Relaxed crystal structures

YPtGe (Pnma), relaxed in LDA:
{"group": "Pnma", "cell": {"a": 6.894, "b": 4.298, "c": 7.478}, "sites": [["Y", "4c", -0.0027, 0.25, 0.7028], ["Pt", "4c", 0.2035, 0.25, 0.0844], ["Ge", "4c", 0.8113, 0.25, 0.0889]]}

Y2GeAs3 (P-3m1), relaxed in r2SCAN:
{"group": "P-3m1", "cell": {"a": 4.006, "c": 10.12}, "sites": [["Ge", "1a", 0, 0, 0], ["As", "2d", "1/3", "2/3", 0.1554], ["Y", "2d", "1/3", "2/3", 0.6699], ["As", "1b", 0, 0, 0.5]]}

Y2GeAs2 (P3m1), relaxed in r2SCAN:
{"group": "P3m1", "cell": {"a": 4.111, "c": 16.808}, "sites": [["Ge", "1a", 0, 0, 0], ["Y", "1b", "1/3", "2/3", 0.1125], ["As", "1c", "2/3", "1/3", 0.2076], ["Y", "1a", 0, 0, 0.3117], ["As", "1b", "1/3", "2/3", 0.4086], ["Y", "1c", "2/3", "1/3", 0.5113], ["As", "1a", 0, 0, 0.609], ["Y", "1b", "1/3", "2/3", 0.712], ["As", "1c", "2/3", "1/3", 0.8025], ["Ge", "1c", "2/3", "1/3", 0.9421]]}

YGePo (P-3m1), relaxed in r2SCAN:
{"group": "P-3m1", "cell": {"a": 4.232, "c": 11.746}, "sites": [["Y", "2c", 0, 0, 0.1945], ["Ge", "2d", "1/3", "2/3", 0.9609], ["Po", "2d", "1/3", "2/3", 0.3518]]}

YGePo (P21/m), no spin, relaxed in r2SCAN:
{"group": "P2_1/m", "cell": {"a": 4.27, "b": 4.102, "c": 9.287, "beta": 88.19}, "sites": [["Ge", "2e", 0.8167, 0.25, -0.009], ["Y", "2e", 0.2636, 0.25, 0.2469], ["Po", "2e", 0.2447, 0.25, 0.6311]]}

YPtGe (Imm2), relaxed in r2SCAN:
{"group": "Imm2", "cell": {"a": 4.373, "b": 7.133, "c": 7.504}, "sites": [["Y", "2a", 0, 0, 0.545], ["Y", "2b", 0, 0.5, 0.4758], ["Ge", "4d", 0, 0.2053, 0.1721], ["Pt", "4d", 0, 0.2877, 0.8405]]}

YPdGe (Pnma), relaxed in r2SCAN:
{"group": "Pnma", "cell": {"a": 7.037, "b": 4.368, "c": 7.599}, "sites": [["Y", "4c", -0.0008, 0.25, 0.708], ["Pd", "4c", 0.1946, 0.25, 0.0808], ["Ge", "4c", 0.7972, 0.25, 0.091]]}

Y3Pt4Ge4 (Immm), relaxed in r2SCAN:
{"group": "Immm", "cell": {"a": 13.822, "b": 7.08, "c": 4.179}, "sites": [["Y", "2d", 0.5, 0, 0.5], ["Y", "4e", 0.1256, 0, 0], ["Pt", "8n", 0.3268, 0.2016, 0], ["Ge", "4f", 0.2205, 0.5, 0], ["Ge", "4h", 0, 0.1868, 0.5]]}

YPtGe (Pmmn), relaxed in r2SCAN:
{"group": "Pmmn", "origin": 2, "cell": {"a": 4.375, "b": 14.089, "c": 7.547}, "sites": [["Y", "2a", 0.25, 0.25, 0.2048], ["Y", "2b", 0.25, 0.75, 0.2083], ["Y", "4e", 0.25, 0.0017, 0.2894], ["Pt", "4e", 0.25, 0.1412, 0.5787], ["Pt", "4e", 0.25, 0.5992, 0.9174], ["Ge", "4e", 0.25, 0.1008, 0.9089], ["Ge", "4e", 0.25, 0.6538, 0.5899]]}

YPtGe (I41md), relaxed in r2SCAN:
{"group": "I4_1md", "cell": {"a": 4.095, "c": 14.929}, "sites": [["Y", "4a", 0, 0, 0], ["Pt", "4a", 0, 0, 0.5826], ["Ge", "4a", 0, 0, 0.4195]]}
